Relaxed structures: amorphous Ta52Mo38Ni10

A learned potential made each cell by melting and quenching, and DFT then relaxed it at 0 K.

A cell of the glass, with its volume free (38 Mo, 10 Ni and 52 Ta atoms), relaxed in r2SCAN:
100
Lattice="11.881 0 0 0 11.881 0 0 0 11.881" pbc="T T T"
Ta 2.606 1.315 0.098
Mo 11.38 1.207 0.213
Ni 5.262 9.242 0.413
Ta 1.655 6.135 0.504
Ta 10.434 6.26 0.452
Ta 0.96 10.923 0.585
Mo 3.532 3.873 0.831
Mo 8.968 0.284 0.975
Ta 8.595 8.79 0.97
Ta 0.419 3.622 1.137
Ta 2.581 8.841 1.069
Ta 5.523 1.759 1.392
Mo 7.882 5.608 1.356
Ta 4.423 6.69 1.385
Mo 3.597 11.444 1.702
Mo 11.753 8.375 1.77
Ta 6.73 10.859 1.772
Mo 7.89 2.846 2.14
Ni 10.401 1.798 2.628
Mo 6.74 7.76 2.593
Ta 10.604 10.965 2.583
Ta 1.044 1.086 2.65
Mo 9.948 4.354 2.677
Ta 5.569 4.512 2.673
Ta 9.412 7.041 3.029
Ta 4.471 9.355 3.025
Mo 0.118 5.951 3.052
Ta 2.73 4.919 3.184
Mo 1.343 10.129 3.24
Ta 3.574 2.327 3.255
Ni 8.678 9.474 3.449
Ta 2.19 7.568 3.681
Ta 5.407 0.207 3.923
Ta 8.331 0.51 3.902
Ni 6.297 2.52 4.072
Mo 0.042 3.408 4.098
Ta 7.669 5.12 4.42
Mo 5.195 6.865 4.379
Mo 10.995 8.552 4.383
Ta 2.768 11.772 4.671
Ta 6.598 9.85 4.777
Mo 9.251 2.896 4.885
Ta 11.385 0.581 5.005
Mo 4.67 4.132 5.442
Ta 10.474 5.657 5.371
Mo 1.709 5.067 5.537
Mo 3.389 9.239 5.496
Ta 8.275 7.74 5.596
Ta 1.976 2.41 5.666
Mo 9.523 10.658 5.652
Mo 0.505 9.953 5.825
Ni 6.895 0.232 6.064
Mo 4.591 1.684 6.24
Mo 7.109 2.881 6.389
Ta 0.843 7.335 6.421
Mo 3.665 6.441 6.473
Ni 11.102 2.556 6.577
Mo 6.632 5.695 6.834
Ta 5.698 8.238 6.847
Ni 10.317 8.325 6.869
Ta 4.722 10.974 7.116
Ta 9.045 1.154 7.18
Ta 1.899 11.596 7.323
Ta 9.108 4.474 7.452
Ni 11.224 0.041 7.613
Ta 0.323 4.444 7.584
Ta 7.615 10.25 7.625
Mo 3.082 3.922 7.966
Mo 3.12 8.667 7.968
Ni 1.058 1.987 8.123
Ta 5.562 3.708 8.387
Mo 0.73 9.243 8.457
Ta 7.963 7.596 8.615
Ta 6.44 0.809 8.667
Ta 10.802 6.703 8.682
Ta 10.161 9.836 8.833
Ta 3.413 1.223 8.933
Mo 5.101 6.553 8.856
Ta 1.863 6.252 9.089
Ta 10.734 2.571 9.274
Mo 7.907 2.971 9.331
Mo 5.572 9.44 9.346
Mo 0.569 0.043 9.861
Mo 9.312 0.454 9.901
Mo 8.518 5.375 10.103
Ta 2.805 10.577 10.166
Ta 1.724 3.367 10.313
Mo 4.76 2.56 10.592
Mo 11.587 4.897 10.572
Mo 4.029 5.243 10.646
Ta 3.546 7.879 10.642
Ni 9.443 7.962 10.644
Ta 7.772 10.236 10.599
Ta 0.379 8.347 10.863
Ta 5.133 11.647 11.128
Ta 6.546 7.325 11.176
Mo 7.295 1.308 11.409
Mo 10.432 10.307 11.633
Ta 6.457 4.235 11.656
Ta 9.441 3.227 11.857

A cell of the glass, with its volume free (38 Mo, 10 Ni and 52 Ta atoms), relaxed in r2SCAN:
100
Lattice="11.891 0 0 0 11.891 0 0 0 11.891" pbc="T T T"
Ta 2.379 10.694 0.046
Mo 4.977 11.202 0.212
Mo 7.505 11.29 0.279
Ni 3.849 3.462 0.376
Ta 10.054 11.52 0.531
Mo 8.753 8.793 0.726
Mo 6.078 1.891 0.757
Mo 1.114 3.368 0.755
Mo 8.194 6.226 1.189
Ni 10.767 7.111 1.305
Ta 0.718 0.257 1.483
Ta 3.358 1.317 1.487
Ta 1.502 8.283 1.544
Ta 6.234 8.86 1.636
Ta 10.528 2.277 1.782
Ta 8.04 3.663 1.939
Ta 5.631 5.241 1.861
Ni 1.203 5.955 2.036
Ni 10.832 9.466 2.319
Mo 8.075 0.936 2.359
Mo 3.982 7.328 2.352
Ta 2.939 4.347 2.602
Ta 3.578 10.207 2.639
Ta 10.694 5.005 2.657
Mo 8.323 10.128 2.82
Mo 5.779 11.727 2.768
Mo 0.906 2.352 3.237
Mo 9.036 7.513 3.289
Ta 5.339 2.743 3.417
Ni 6.407 7.072 3.537
Ta 10.362 0.095 3.559
Mo 1.012 9.972 3.621
Ta 11.668 7.367 3.886
Mo 2.783 0.662 4.06
Ta 7.688 5.009 4.362
Mo 4.489 5.293 4.44
Mo 5.473 9.367 4.364
Ta 10.312 3.065 4.592
Mo 1.101 4.675 4.567
Ta 2.518 7.351 4.564
Ta 7.7 2.067 4.693
Ta 10.073 9.699 5.111
Ta 7.65 11.176 5.115
Ta 5.094 0.573 5.448
Ta 3.168 2.882 5.43
Mo 10.135 5.735 5.52
Ta 7.644 8.261 5.564
Ta 0.485 11.61 5.552
Ta 3.223 10.001 5.652
Ni 0.817 2.081 5.781
Ta 5.147 7.278 6.241
Mo 0.594 8.877 6.175
Ta 5.873 3.518 6.305
Mo 9.98 0.925 6.429
Mo 0.495 6.436 6.658
Ta 3.178 5.272 6.896
Ni 7.688 5.979 6.908
Ta 8.713 3.768 6.967
Ta 2.638 0.47 7.122
Ta 11.859 3.816 7.136
Ta 7.331 1.047 7.291
Ta 9.834 7.887 7.35
Ta 5.649 10.119 7.364
Mo 2.62 8.11 7.527
Mo 8.271 10.309 7.609
Ta 10.905 10.556 7.746
Ni 2.207 2.829 7.914
Mo 4.67 1.65 8.028
Ni 1.538 10.375 8.089
Mo 0.16 1.253 8.4
Ta 5.711 5.294 8.532
Ta 7.248 7.744 8.532
Ta 10.645 5.558 8.796
Mo 11.887 8.198 9.011
Mo 9.952 2.922 9.112
Mo 1.846 5.882 9.066
Ta 4.476 7.713 9.19
Ta 6.773 2.717 9.309
Ta 9.362 0.404 9.507
Ta 3.798 10.743 9.486
Ta 3.653 3.795 9.687
Mo 6.473 0.018 9.753
Mo 0.725 3.804 10.025
Ta 8.163 4.992 9.982
Mo 9.387 9.746 9.968
Ta 0.22 11.122 10.212
Mo 2.04 8.442 10.421
Mo 6.515 9.45 10.404
Ta 2.226 1.37 10.578
Ta 9.519 7.242 10.635
Ni 4.661 1.612 10.695
Mo 11.327 1.821 11.105
Ta 6.282 6.903 11.229
Ta 0.358 6.302 11.344
Mo 6.068 4.163 11.392
Ta 8.548 2.187 11.547
Mo 10.253 4.506 11.746
Ta 3.271 5.93 11.727
Mo 11.435 9.087 11.727
Mo 4.109 8.6 11.878

A cell of the glass, with its volume free (38 Mo, 10 Ni and 52 Ta atoms), relaxed in r2SCAN:
100
Lattice="11.8921 0 0 0 11.8921 0 0 0 11.8921" pbc="T T T"
Mo 4.357 5.666 0.102
Ni 5.883 10.713 0.162
Ta 11.431 6.102 0.299
Mo 2.96 10.14 0.307
Mo 8.301 11.572 0.479
Ta 8.596 6.996 0.742
Ta 4.071 3.105 0.802
Ta 6.87 4.342 0.947
Ta 10.253 9.726 0.861
Mo 11.255 3.398 1.049
Mo 10.74 0.686 1.078
Ta 1.544 1.813 1.308
Ni 6.022 7.173 1.319
Ta 4.078 0.479 1.402
Ta 0.914 8.603 1.382
Ni 0.888 11.194 1.444
Ta 2.064 4.837 1.661
Mo 7.408 9.273 1.83
Mo 8.409 2.313 1.986
Ta 3.43 7.398 2.001
Mo 6.671 0.016 2.393
Mo 9.685 4.818 2.478
Ta 4.738 9.807 2.551
Mo 5 5.064 2.712
Mo 5.886 2.483 2.844
Ta 10.285 7.369 2.772
Ni 7.487 6.377 3.017
Ta 9.307 11.736 3.186
Mo 0.675 6.402 3.363
Ta 11.597 10.149 3.408
Ta 2.437 11.306 3.445
Ta 3.251 2.597 3.514
Ni 9.112 9.284 3.507
Mo 0.3 1.045 3.693
Ta 0.683 3.758 3.806
Mo 10.023 2.517 4.038
Mo 5.345 7.752 4.034
Ta 7.671 4.154 4.238
Mo 3.063 5.603 4.205
Mo 4.853 0.364 4.313
Ta 2.305 8.336 4.477
Ta 6.81 10.236 4.652
Ta 7.544 1.138 5.011
Ta 8.333 7.505 5.09
Ta 10.248 5.275 5.21
Mo 11.473 8.076 5.23
Mo 5.821 5.619 5.344
Mo 3.861 9.966 5.675
Ta 9.621 10.055 5.821
Ta 0.972 10.621 5.839
Mo 10.596 0.497 5.869
Ta 2.442 1.109 5.904
Mo 5.337 2.504 5.866
Mo 3.163 3.827 6.061
Ta 11.716 2.873 6.25
Ta 1.114 5.707 6.311
Ta 3.939 6.878 6.584
Mo 6.391 8.539 6.551
Ta 8.634 3.092 6.663
Ta 5.357 11.644 7.046
Ta 8.006 6.028 7.354
Mo 10.71 7.317 7.443
Ta 1.621 8.318 7.436
Ta 8.375 11.771 7.559
Ta 5.644 4.462 7.72
Mo 10.552 4.673 7.865
Mo 11.381 10.182 8.085
Mo 2.578 11.052 8.111
Ta 0.546 0.686 8.298
Ta 3.68 2.014 8.3
Ni 3.047 4.726 8.331
Ta 8.739 8.865 8.256
Mo 4.394 9.126 8.293
Mo 10.035 1.94 8.531
Mo 1.095 3.257 8.511
Ta 6.651 1.808 8.572
Ni 6.381 7.638 8.878
Ni 6.566 10.062 8.883
Ta 0.692 6.15 9.287
Mo 8.06 4.017 9.381
Ta 3.846 6.583 9.483
Ta 9.512 6.427 9.866
Mo 2.207 9.105 9.93
Ta 9.917 11.257 10.147
Ta 4.468 11.403 10.06
Ni 7.309 11.789 10.126
Ta 5.056 3.671 10.205
Mo 10.943 4.009 10.284
Ta 11.25 8.53 10.336
Ta 6.71 6.1 10.617
Mo 2.704 1.37 10.67
Mo 11.792 1.651 10.781
Mo 0.686 11.133 10.828
Ta 1.965 4.036 10.871
Ta 7.87 9.04 10.894
Ta 8.958 2.106 11.116
Ta 4.943 8.503 11.282
Mo 2.053 7.086 11.486
Ta 6.261 1.556 11.804
Ni 9.122 4.619 11.836

A cell of the glass, with its volume free (38 Mo, 10 Ni and 52 Ta atoms), relaxed in r2SCAN:
100
Lattice="11.8851 0 0 0 11.8851 0 0 0 11.8851" pbc="T T T"
Ni 11.805 2.001 0.063
Ta 4.908 9.967 0.303
Mo 0.028 9.512 0.437
Ta 9.544 4.023 0.475
Mo 0.229 4.619 0.51
Mo 2.663 5.375 0.545
Mo 5.979 6.682 0.504
Mo 10.336 7.046 0.926
Ta 9.417 1.214 0.98
Ni 4.302 2.96 0.993
Ta 7.494 8.601 1.209
Ta 9.582 10.148 1.586
Mo 7 11.554 1.619
Ta 4.344 0.583 1.743
Ta 1.929 2.08 1.714
Mo 1.282 7.112 1.711
Ta 3.966 7.62 1.907
Mo 6.701 2.403 2.055
Ta 7.978 5.572 2.136
Ta 2.381 10.233 2.135
Ta 11.728 11.819 2.084
Mo 5.037 4.87 2.21
Mo 11.404 2.678 2.589
Mo 1.916 4.438 2.949
Mo 10.839 5.587 2.886
Ta 11.74 8.628 3.097
Mo 5.16 9.96 3.073
Ni 9.119 7.771 3.328
Ta 9.061 3.226 3.454
Ta 8.917 0.534 3.6
Ta 6.439 7.228 3.667
Ta 4.098 2.762 3.855
Mo 7.516 9.953 3.912
Ta 6.145 0.76 4.109
Mo 4.181 5.801 4.348
Ta 2.948 8.601 4.316
Mo 10.069 10.155 4.327
Ta 3.354 11.743 4.291
Ta 6.601 4.05 4.533
Mo 1.252 6.435 4.477
Mo 1.467 1.877 4.628
Ta 0.845 10.742 4.655
Ta 11.452 4.17 5.01
Mo 8.719 5.574 5.041
Mo 10.944 1.017 5.201
Ta 10.815 7.173 5.517
Ni 5.276 8.628 5.505
Mo 2.398 4.108 5.761
Ni 5.63 10.939 5.857
Ta 8.431 8.369 6.019
Ta 6.371 6.416 6.328
Ta 9.072 2.556 6.432
Mo 3.264 6.912 6.417
Mo 1.019 8.66 6.445
Ta 8.311 11.492 6.376
Mo 6.54 1.784 6.544
Ta 4.046 1.243 6.555
Mo 4.86 4.215 6.65
Mo 10.804 10.126 6.743
Ta 1.314 0.219 7.02
Ta 3.309 10.08 7.042
Ta 0.815 5.68 7.246
Ta 11.798 2.792 7.323
Ni 7.393 4.313 7.275
Ni 6.846 9.331 7.424
Ta 10.005 5.003 7.64
Mo 2.456 2.848 8.041
Mo 10.548 0.409 8.069
Ta 4.948 7.965 8.13
Ta 5.837 11.413 8.417
Mo 8.339 7 8.508
Ta 10.931 7.715 8.47
Ta 3.435 5.174 8.705
Ta 2.097 7.736 8.798
Mo 8.986 10.121 8.772
Ta 5.375 2.678 8.93
Ta 8.101 1.063 9.02
Mo 3.227 0.402 9.098
Ta 6.18 5.698 9.333
Ta 0.604 10.145 9.323
Mo 8.219 3.99 9.585
Ta 0.698 1.318 9.651
Ta 0.696 4.343 9.747
Mo 10.263 2.671 9.791
Mo 3.895 9.936 9.756
Ta 6.795 8.629 10.108
Ni 10.32 5.615 10.219
Ta 4.143 7.21 10.671
Mo 0.382 7.099 10.798
Mo 9.699 8.724 10.824
Ta 2.914 2.69 10.859
Ta 10.635 11.58 10.931
Ta 5.334 0.81 11.017
Ni 4.487 4.628 10.98
Mo 8.202 6.348 11.224
Mo 7.785 10.924 11.161
Ni 7.743 1.876 11.307
Ta 2.303 8.791 11.575
Ta 2.089 11.716 11.63
Ta 6.628 3.965 11.77

A cell of the glass, with its volume free (38 Mo, 10 Ni and 52 Ta atoms), relaxed in r2SCAN:
100
Lattice="11.8846 0 0 0 11.8846 0 0 0 11.8846" pbc="T T T"
Mo 7.604 4.247 0.009
Ta 5.421 2.145 0.228
Mo 8.242 8.724 0.173
Ta 6.979 11.2 0.193
Ta 5.015 8.307 0.287
Mo 10.112 10.666 0.438
Mo 0.019 3.301 0.457
Mo 11.862 8.602 0.505
Mo 0.968 11.671 0.526
Mo 2.514 6.984 1
Mo 8.164 1.497 1.094
Ta 4.898 5.306 1.111
Ni 2.1 4.397 1.466
Mo 3.007 9.72 1.56
Mo 9.546 3.694 1.68
Ta 0.049 5.939 1.817
Ta 7.282 6.458 1.798
Ni 3.349 0.467 1.868
Ta 9.712 8.129 2.168
Mo 6.727 3.366 2.35
Ta 5.715 0.413 2.494
Ta 10.792 1.047 2.54
Ta 1.494 2.205 2.484
Ta 6.397 9.326 2.625
Ta 8.68 10.815 2.632
Mo 4.114 3.066 2.717
Ni 11.259 10.205 2.693
Ta 1.236 8.332 3.03
Ta 4.438 7.533 3.113
Ni 9.813 5.87 3.209
Ta 1.442 11.368 3.291
Ta 2.607 5.49 3.584
Ta 11.452 3.816 3.847
Ta 8.195 1.269 3.908
Mo 5.6 5.317 3.952
Ta 8.275 4.254 4.29
Ni 0.091 6.367 4.344
Ta 3.695 9.913 4.261
Ta 7.809 7.116 4.376
Ta 3.593 1.186 4.461
Ta 10.408 8.494 4.723
Ni 2.03 3.316 4.769
Mo 5.901 11.482 4.935
Mo 0.611 1.356 5.02
Mo 6.307 2.544 5.041
Mo 10.383 11.446 4.975
Ni 1.957 7.524 5.182
Ta 8.044 9.941 5.246
Mo 0.691 9.952 5.418
Mo 5.933 8.379 5.643
Ta 9.933 2.152 5.738
Ta 4.173 3.82 5.853
Ta 10.185 5.415 5.874
Ta 4.002 6.642 6.176
Mo 2.57 11.483 6.245
Ta 1.386 5.125 6.409
Ta 6.667 5.402 6.505
Ni 3.02 8.866 6.716
Ta 11.838 7.661 6.843
Mo 4.881 10.506 7.006
Ta 7.742 0.52 7.119
Mo 4.652 1.158 7.074
Ta 8.677 7.468 7.05
Mo 2.262 2.248 7.32
Ta 0.196 0.299 7.415
Mo 11.582 3.205 7.493
Mo 8.72 3.655 7.456
Ta 10.075 10.113 7.453
Ta 7.134 9.713 7.918
Ta 6.282 2.935 7.955
Mo 1.247 9.682 8.143
Mo 3.938 4.887 8.297
Mo 5.979 7.132 8.536
Mo 1.893 7.067 8.572
Mo 9.962 1.267 8.66
Ta 10.899 5.879 8.658
Ta 4.219 9.089 9.076
Mo 1.412 4.125 9.212
Ta 2.626 11.639 9.205
Ta 8.004 5.305 9.277
Mo 5.866 0.014 9.4
Ta 4.013 2.101 9.617
Mo 8.584 8.032 9.591
Mo 11.177 8.322 9.728
Mo 0.68 1.745 9.883
Ta 8.699 10.998 9.859
Ta 7.724 2.031 10.116
Ta 11.655 10.981 10.069
Mo 5.657 4.431 10.219
Ta 10.329 3.763 10.262
Mo 3.766 6.681 10.328
Ni 6.427 9.357 10.352
Ta 0.751 6.189 10.927
Ta 2.087 9.076 10.892
Ni 6.733 6.722 11.124
Ta 3.107 4.288 11.199
Ta 10.292 1.273 11.472
Ta 4.207 11.171 11.509
Ta 9.686 6.275 11.655
Mo 2.505 1.824 11.816

A cell of the glass, with its volume free (38 Mo, 10 Ni and 52 Ta atoms), relaxed in r2SCAN:
100
Lattice="11.8893 0 0 0 11.8893 0 0 0 11.8893" pbc="T T T"
Ta 8.676 7.583 0.021
Ta 7.198 4.768 0.093
Ta 3.22 10.292 0.1
Ta 5.515 8.731 0.723
Ta 9.269 3.01 0.849
Ta 10.656 10.173 0.839
Mo 5.635 11.744 0.786
Ta 4.964 2.925 0.875
Mo 11.742 7.179 0.936
Ni 1.218 9.375 1.183
Mo 11.805 4.228 1.272
Ta 8.359 0.192 1.538
Mo 3.304 0.863 1.638
Mo 2.165 5.277 1.611
Ni 6.972 2.212 1.685
Mo 9.713 5.852 1.836
Mo 10.795 1.003 1.851
Ta 4.817 5.813 1.976
Mo 7.126 7.187 2.339
Mo 1.049 2.028 2.415
Ni 9.236 8.669 2.357
Ni 3.206 3.351 2.617
Ta 7.545 4.447 2.748
Ta 2.347 7.806 2.732
Mo 3.939 10.449 2.685
Ta 0.925 11.189 2.811
Ta 7.005 9.99 2.979
Ta 11.524 8.459 3.348
Ta 5.771 0.625 3.386
Ta 10.292 3.463 3.519
Mo 8.284 1.664 3.71
Ta 9.896 11.001 3.738
Ta 0.282 5.789 3.833
Ta 4.8 8.189 3.775
Ta 5.228 3.338 3.966
Mo 3.333 5.497 4.418
Ta 9.196 6.305 4.362
Mo 1.374 3.459 4.48
Ta 2.984 0.992 4.563
Ta 6.178 5.986 4.732
Ta 11.614 1.164 4.918
Ta 2.426 10.13 4.983
Ni 11.886 10.264 5.119
Mo 5.014 10.683 5.283
Ta 7.829 3.792 5.37
Mo 9.706 8.868 5.386
Mo 1.718 7.662 5.503
Ta 6.959 8.434 5.537
Mo 7.646 10.974 5.666
Ni 3.613 3.076 5.874
Mo 9.061 1.436 6.082
Ta 10.711 4.029 6.075
Ta 5.972 1.388 6.228
Ta 11.197 6.889 6.522
Mo 1.808 5.19 6.607
Ta 4.151 7.487 6.566
Ta 5.393 4.598 6.85
Mo 1.348 2.511 6.866
Mo 10.265 11.097 6.875
Ta 8.576 6.004 6.976
Mo 1.033 11.734 7.047
Ni 2.941 9.562 7.321
Ta 3.582 0.285 7.523
Mo 8.612 8.822 7.63
Mo 0.042 9.267 7.621
Ta 5.771 10.112 7.72
Mo 7.798 2.992 7.93
Mo 6.188 6.942 8.034
Ta 10.741 1.773 8.078
Ta 3.794 3.007 8.384
Ta 1.53 7.34 8.51
Ta 11.178 4.708 8.612
Ta 8.053 11.821 8.631
Ni 5.791 1.241 8.717
Ta 3.706 5.784 8.933
Ni 1.68 4.146 9.223
Ta 1.514 1.617 9.306
Ta 10.488 7.279 9.467
Mo 2.376 10.668 9.455
Mo 11.647 11.499 9.523
Ta 8.123 5.757 9.626
Ta 4.185 8.526 9.579
Mo 9.818 9.822 9.726
Mo 5.916 3.739 9.779
Ta 7.169 8.748 9.85
Mo 9.004 3.105 10.02
Mo 5.54 10.972 10.237
Ta 3.939 1.135 10.669
Ta 0.68 8.981 10.651
Mo 11.491 2.794 10.905
Ta 0.806 5.681 10.883
Ta 9.753 0.576 10.979
Mo 7.068 1.513 11.049
Mo 5.659 6.613 10.959
Mo 3.907 4.627 11.202
Ni 10.1 5.278 11.274
Mo 7.903 10.378 11.648
Mo 2.098 2.889 11.848
Ta 2.917 7.319 11.785
Ta 1.038 0.227 11.859
